Relaxed crystal structures

MgZrS3 (R-3), relaxed in r2SCAN:
{"group": "R-3", "cell": {"a": 6.447, "c": 17.613}, "sites": [["Mg", "6c", 0, 0, 0.3504], ["Zr", "6c", 0, 0, 0.156], ["S", "18f", 0.3169, 0.0109, 0.2504]]}

BaZrS3 (Pnma), relaxed in r2SCAN:
{"group": "Pnma", "cell": {"a": 8.8, "b": 3.899, "c": 14.443}, "sites": [["Zr", "4c", 0.1645, 0.25, 0.0589], ["Ba", "4c", 0.5649, 0.75, 0.175], ["S", "4c", 0.9796, 0.75, 0.1033], ["S", "4c", 0.3283, 0.75, 0.9945], ["S", "4c", 0.2836, 0.25, 0.2117]]}

BaZrS3 (Cmcm), relaxed in r2SCAN:
{"group": "Cmcm", "cell": {"a": 3.867, "b": 13.039, "c": 9.776}, "sites": [["Zr", "4a", 0, 0, 0], ["Ba", "4c", 0, 0.2589, 0.25], ["S", "4c", 0, 0.9469, 0.25], ["S", "8f", 0, 0.6289, 0.0476]]}
